Relaxed structures: I4/mmm TiAl3(101) on Fm-3m BaS(100)

7 cells of TiAl3(101) on 6 of BaS(100), with [10-1] along [011]; the film is strained by +1.5% and −3.5% in the plane and +0.2% along its normal. The learned potential PET-MAD placed the film on the substrate, for up to three pairs of terminations. DFT then relaxed up to 6 Å on each side of the interface, with the rest of the substrate held and the rest of the film rigid, and the same atoms of each slab alone.

The strained slab of I4/mmm TiAl3(101) alone (84 Al and 28 Ti atoms), relaxed in r2SCAN+rVV10:
112
Lattice="-9.034 0 0 -4.517 -13.551 0 0 0 25.92" pbc="T T F"
Al -6.739 -12.597 6.519
Al -11.256 -10.662 6.519
Al -6.74 -8.726 6.519
Al -11.257 -6.79 6.519
Al -6.738 -4.854 6.519
Al -2.223 -2.918 6.519
Al -6.74 -0.982 6.519
Al -12.858 -12.597 7.232
Al -8.341 -10.663 7.232
Al -3.824 -8.727 7.232
Al -8.341 -6.79 7.232
Al -3.824 -4.854 7.233
Al -8.341 -2.92 7.232
Al -3.824 -0.983 7.232
Ti -10.13 -12.598 8.076
Ti -5.613 -10.662 8.076
Ti -10.13 -8.726 8.076
Ti -5.613 -6.791 8.076
Ti -10.13 -4.854 8.077
Ti -5.613 -2.918 8.076
Ti -1.096 -0.983 8.076
Al -7.515 -12.598 9.028
Al -12.032 -10.662 9.028
Al -7.515 -8.726 9.028
Al -2.998 -6.791 9.028
Al -7.515 -4.855 9.028
Al -2.998 -2.919 9.028
Al -7.515 -0.983 9.028
Al -4.875 -12.598 9.859
Al -9.392 -10.663 9.859
Al -4.875 -8.727 9.859
Al -9.392 -6.791 9.859
Al -4.875 -4.855 9.859
Al -9.392 -2.919 9.859
Al -4.875 -0.983 9.859
Al -11.25 -12.598 10.734
Al -6.733 -10.663 10.734
Al -11.25 -8.727 10.734
Al -6.733 -6.791 10.734
Al -2.216 -4.855 10.734
Al -6.733 -2.919 10.734
Al -2.216 -0.983 10.734
Ti -8.616 -12.598 11.61
Ti -4.099 -10.662 11.61
Ti -8.616 -8.726 11.61
Ti -4.099 -6.79 11.61
Ti -8.616 -4.854 11.61
Ti -4.099 -2.918 11.61
Ti -8.616 -0.982 11.61
Al -5.976 -12.598 12.488
Al -10.493 -10.662 12.488
Al -5.976 -8.726 12.488
Al -10.493 -6.79 12.488
Al -5.976 -4.854 12.488
Al -1.459 -2.919 12.488
Al -5.976 -0.983 12.488
Al -12.368 -12.596 13.363
Al -7.851 -10.66 13.363
Al -3.334 -8.724 13.363
Al -7.851 -6.789 13.363
Al -3.334 -4.853 13.363
Al -7.851 -2.917 13.363
Al -3.334 -0.981 13.363
Al -9.735 -12.599 14.241
Al -5.218 -10.663 14.241
Al -9.735 -8.727 14.241
Al -5.218 -6.791 14.241
Al -9.735 -4.855 14.241
Al -5.218 -2.919 14.241
Al -0.701 -0.983 14.241
Ti -7.101 -12.598 15.089
Ti -11.618 -10.663 15.089
Ti -7.101 -8.727 15.089
Ti -2.584 -6.791 15.089
Ti -7.101 -4.855 15.089
Ti -2.584 -2.919 15.089
Ti -7.101 -0.983 15.089
Al -4.469 -12.599 15.968
Al -8.986 -10.663 15.968
Al -4.469 -8.727 15.968
Al -8.986 -6.791 15.968
Al -4.469 -4.855 15.968
Al -8.986 -2.919 15.968
Al -4.469 -0.983 15.968
Al -10.85 -12.597 16.819
Al -6.333 -10.662 16.819
Al -10.85 -8.726 16.819
Al -6.333 -6.79 16.819
Al -1.816 -4.854 16.819
Al -6.333 -2.918 16.819
Al -1.816 -0.982 16.819
Al -8.238 -12.599 17.747
Al -3.72 -10.663 17.747
Al -8.238 -8.727 17.747
Al -3.72 -6.791 17.747
Al -8.238 -4.855 17.747
Al -3.72 -2.92 17.747
Al -8.238 -0.984 17.747
Ti -5.597 -12.599 18.585
Ti -10.114 -10.663 18.585
Ti -5.597 -8.727 18.585
Ti -10.114 -6.792 18.585
Ti -5.597 -4.856 18.585
Ti -1.08 -2.92 18.585
Ti -5.597 -0.984 18.585
Al -11.908 -12.598 19.385
Al -7.391 -10.662 19.385
Al -11.908 -8.727 19.385
Al -7.391 -6.791 19.385
Al -2.874 -4.855 19.385
Al -7.391 -2.919 19.385
Al -2.874 -0.983 19.385

The interface (84 Al, 36 Ba, 36 S and 28 Ti atoms), relaxed in r2SCAN+rVV10:
184
Lattice="-9.034 0 0 -4.517 -13.551 0 0 0 44.8" pbc="T T F"
S -13.549 -13.549 6.869
S -9.032 -13.549 6.869
Ba -11.289 -11.292 6.863
Ba -6.772 -11.292 6.863
S -9.032 -9.032 6.869
S -4.515 -9.032 6.869
Ba -11.289 -6.775 6.863
Ba -6.772 -6.775 6.863
S -9.032 -4.515 6.869
S -4.515 -4.515 6.869
Ba -6.772 -2.258 6.863
Ba -2.255 -2.258 6.863
Ba -13.547 -13.547 10.003
Ba -9.03 -13.547 10.003
S -11.291 -11.287 9.995
S -6.774 -11.287 9.995
Ba -9.03 -9.03 10.003
Ba -4.513 -9.03 10.003
S -6.774 -6.77 9.995
S -2.257 -6.77 9.995
Ba -9.03 -4.513 10.003
Ba -4.513 -4.513 10.003
S -6.774 -2.253 9.995
S -2.257 -2.253 9.995
Ba -11.293 -11.293 13.211
Ba -6.776 -11.293 13.211
S -9.034 -9.034 13.211
S -4.517 -9.034 13.211
Ba -6.775 -6.776 13.211
Ba -2.259 -6.776 13.211
S -9.034 -4.517 13.211
S -4.517 -4.517 13.211
Ba -6.776 -2.259 13.211
Ba -2.259 -2.259 13.211
S -4.517 0 13.211
S 0 0 13.211
S -11.293 -11.293 16.405
S -6.776 -11.293 16.405
Ba -9.034 -9.034 16.405
Ba -4.517 -9.034 16.405
S -6.775 -6.776 16.405
S -2.259 -6.776 16.405
Ba -9.034 -4.517 16.405
Ba -4.517 -4.517 16.405
S -6.776 -2.259 16.405
S -2.259 -2.259 16.405
Ba -4.517 0 16.405
Ba 0 0 16.405
Ba -6.742 -6.779 19.524
S -9.013 -13.545 19.597
Ba -11.28 -11.302 19.645
Ba -6.745 -11.285 19.564
S -9.045 -9.028 19.597
S -4.467 -9.036 19.599
Ba -11.291 -6.777 19.629
S -9.043 -4.528 19.599
S -4.471 -4.519 19.599
Ba -6.747 -2.27 19.572
Ba -2.245 -2.255 19.643
S -9.013 -0.012 19.595
S -6.746 -6.782 22.548
S -6.747 -11.313 22.671
Ba -8.874 -9.107 22.744
Ba -8.877 -4.448 22.746
S -6.753 -2.24 22.696
Ba -13.498 -13.408 22.783
Ba -4.454 -0.15 22.783
Ba -4.538 -8.962 22.855
Ba -4.542 -4.611 22.85
S -11.314 -11.269 22.984
S -2.283 -2.305 22.976
S -2.322 -6.775 23.307
Al -6.519 -6.807 24.932
Al -6.41 -10.726 24.999
Al -6.405 -2.887 25.012
Al -10.893 -12.515 25.121
Al -1.856 -1.083 25.115
Al -10.87 -8.601 25.247
Al -1.839 -5.027 25.23
Ti -3.637 -10.626 25.873
Ti -3.684 -6.811 25.9
Ti -3.634 -2.984 25.87
Ti -8.192 -0.978 25.948
Ti -8.196 -12.629 25.959
Ti -8.241 -8.762 25.999
Ti -8.239 -4.851 25.996
Al -5.532 -8.725 26.585
Al -5.53 -4.89 26.588
Al -5.535 -12.597 26.668
Al -5.534 -1.012 26.677
Al -10.077 -10.684 26.81
Al -1.042 -2.928 26.797
Al -10.087 -6.805 26.911
Al -12.008 -12.572 27.648
Al -7.473 -10.696 27.647
Al -7.466 -6.806 27.642
Al -7.473 -2.914 27.645
Al -2.971 -1.041 27.645
Al -2.996 -8.722 27.696
Al -2.994 -4.896 27.69
Al -9.342 -12.631 28.515
Al -4.825 -10.67 28.485
Al -4.828 -6.81 28.498
Al -4.823 -2.949 28.482
Al -9.345 -0.989 28.511
Al -9.342 -8.757 28.553
Al -9.342 -4.861 28.551
Ti -6.704 -8.744 29.349
Ti -6.705 -4.87 29.347
Ti -6.703 -12.618 29.358
Ti -11.225 -10.677 29.407
Ti -11.231 -6.808 29.441
Ti -2.19 -2.937 29.401
Ti -6.704 -0.992 29.359
Al -13.108 -12.605 30.256
Al -8.583 -10.688 30.268
Al -4.08 -8.741 30.264
Al -8.585 -6.806 30.273
Al -4.079 -4.872 30.262
Al -8.585 -2.924 30.267
Al -4.072 -1.007 30.256
Al -10.463 -12.614 31.126
Al -5.946 -10.678 31.126
Al -10.463 -8.743 31.126
Al -5.946 -6.807 31.126
Al -10.463 -4.871 31.126
Al -5.946 -2.935 31.126
Al -1.429 -0.999 31.126
Al -7.83 -12.617 32.003
Al -12.347 -10.681 32.003
Al -7.83 -8.745 32.003
Al -3.313 -6.809 32.003
Al -7.83 -4.873 32.003
Al -3.313 -2.938 32.003
Al -7.83 -1.002 32.003
Ti -5.2 -12.615 32.874
Ti -9.717 -10.679 32.874
Ti -5.2 -8.743 32.874
Ti -9.717 -6.807 32.874
Ti -5.2 -4.871 32.874
Ti -9.717 -2.935 32.874
Ti -5.2 -0.999 32.874
Al -11.601 -12.615 33.735
Al -7.083 -10.679 33.735
Al -11.601 -8.743 33.735
Al -7.084 -6.807 33.735
Al -2.567 -4.872 33.735
Al -7.083 -2.936 33.735
Al -2.567 -1 33.735
Al -8.946 -12.614 34.602
Al -4.429 -10.679 34.602
Al -8.946 -8.743 34.602
Al -4.429 -6.807 34.602
Al -8.946 -4.871 34.602
Al -4.429 -2.935 34.602
Al -8.946 -0.999 34.602
Al -6.304 -12.615 35.447
Al -10.821 -10.679 35.447
Al -6.304 -8.743 35.447
Al -10.821 -6.807 35.447
Al -6.304 -4.871 35.447
Al -1.787 -2.935 35.447
Al -6.304 -1 35.447
Ti -12.714 -12.617 36.365
Ti -8.197 -10.681 36.365
Ti -3.68 -8.745 36.365
Ti -8.197 -6.809 36.365
Ti -3.68 -4.873 36.365
Ti -8.197 -2.937 36.365
Ti -3.68 -1.001 36.365
Al -9.992 -12.614 37.218
Al -5.475 -10.678 37.218
Al -9.992 -8.742 37.218
Al -5.475 -6.806 37.218
Al -9.992 -4.87 37.218
Al -5.475 -2.934 37.218
Al -0.958 -0.999 37.218
Al -7.114 -12.614 37.965
Al -11.631 -10.678 37.965
Al -7.114 -8.742 37.965
Al -2.597 -6.806 37.965
Al -7.114 -4.87 37.965
Al -2.597 -2.935 37.965
Al -7.114 -0.999 37.965

The strained slab of I4/mmm TiAl3(101) alone (84 Al and 28 Ti atoms), relaxed in r2SCAN+rVV10:
112
Lattice="-9.034 0 0 -4.517 -13.551 0 0 0 25.92" pbc="T T F"
Al -10.873 -12.618 6.506
Al -6.356 -10.682 6.506
Al -10.873 -8.745 6.506
Al -6.356 -6.81 6.505
Al -1.838 -4.875 6.506
Al -6.356 -2.938 6.506
Al -1.839 -1.002 6.506
Ti -8.174 -12.613 7.247
Ti -3.657 -10.677 7.247
Ti -8.174 -8.741 7.247
Ti -3.657 -6.806 7.247
Ti -8.174 -4.87 7.247
Ti -3.657 -2.934 7.247
Ti -8.174 -0.998 7.247
Al -5.563 -12.615 8.159
Al -10.08 -10.679 8.159
Al -5.563 -8.743 8.159
Al -10.08 -6.807 8.159
Al -5.563 -4.871 8.159
Al -1.046 -2.935 8.159
Al -5.563 -0.999 8.159
Al -11.979 -12.616 9.04
Al -7.462 -10.68 9.04
Al -2.945 -8.744 9.04
Al -7.462 -6.808 9.04
Al -2.945 -4.873 9.04
Al -7.462 -2.937 9.04
Al -2.945 -1.001 9.04
Al -9.332 -12.618 9.918
Al -4.815 -10.682 9.918
Al -9.332 -8.746 9.918
Al -4.815 -6.811 9.918
Al -9.332 -4.875 9.918
Al -4.815 -2.939 9.918
Al -9.332 -1.003 9.918
Ti -6.698 -12.615 10.8
Ti -11.215 -10.68 10.8
Ti -6.698 -8.744 10.8
Ti -11.215 -6.808 10.8
Ti -6.698 -4.872 10.8
Ti -2.181 -2.936 10.8
Ti -6.698 -1 10.8
Al -13.091 -12.616 11.678
Al -8.574 -10.68 11.678
Al -4.057 -8.744 11.678
Al -8.574 -6.809 11.678
Al -4.057 -4.873 11.678
Al -8.574 -2.937 11.678
Al -4.057 -1.001 11.678
Al -10.443 -12.615 12.546
Al -5.926 -10.679 12.546
Al -10.443 -8.743 12.546
Al -5.926 -6.808 12.546
Al -10.443 -4.872 12.546
Al -5.926 -2.936 12.546
Al -1.409 -1 12.546
Al -7.81 -12.618 13.423
Al -12.327 -10.682 13.423
Al -7.81 -8.746 13.423
Al -3.293 -6.81 13.423
Al -7.81 -4.874 13.423
Al -3.293 -2.938 13.423
Al -7.81 -1.002 13.423
Ti -5.18 -12.616 14.294
Ti -9.697 -10.68 14.294
Ti -5.18 -8.744 14.294
Ti -9.697 -6.808 14.294
Ti -5.18 -4.872 14.294
Ti -9.697 -2.936 14.294
Ti -5.18 -1 14.294
Al -11.581 -12.616 15.155
Al -7.064 -10.68 15.155
Al -11.581 -8.744 15.155
Al -7.064 -6.808 15.155
Al -2.547 -4.872 15.155
Al -7.064 -2.937 15.155
Al -2.547 -1.001 15.155
Al -8.926 -12.615 16.023
Al -4.409 -10.68 16.023
Al -8.926 -8.744 16.023
Al -4.409 -6.808 16.023
Al -8.926 -4.872 16.023
Al -4.409 -2.936 16.023
Al -8.926 -1 16.023
Al -6.284 -12.616 16.867
Al -10.801 -10.68 16.867
Al -6.284 -8.744 16.867
Al -10.801 -6.808 16.867
Al -6.284 -4.872 16.867
Al -1.767 -2.936 16.867
Al -6.284 -1 16.867
Ti -12.695 -12.617 17.785
Ti -8.178 -10.682 17.785
Ti -3.661 -8.746 17.785
Ti -8.178 -6.81 17.785
Ti -3.661 -4.874 17.785
Ti -8.178 -2.938 17.785
Ti -3.661 -1.002 17.785
Al -9.972 -12.615 18.638
Al -5.455 -10.679 18.638
Al -9.972 -8.743 18.638
Al -5.455 -6.807 18.638
Al -9.972 -4.871 18.638
Al -5.455 -2.935 18.638
Al -0.938 -1 18.638
Al -7.095 -12.615 19.385
Al -11.611 -10.679 19.385
Al -7.094 -8.743 19.385
Al -2.578 -6.807 19.385
Al -7.095 -4.871 19.385
Al -2.577 -2.935 19.385
Al -7.095 -1 19.385
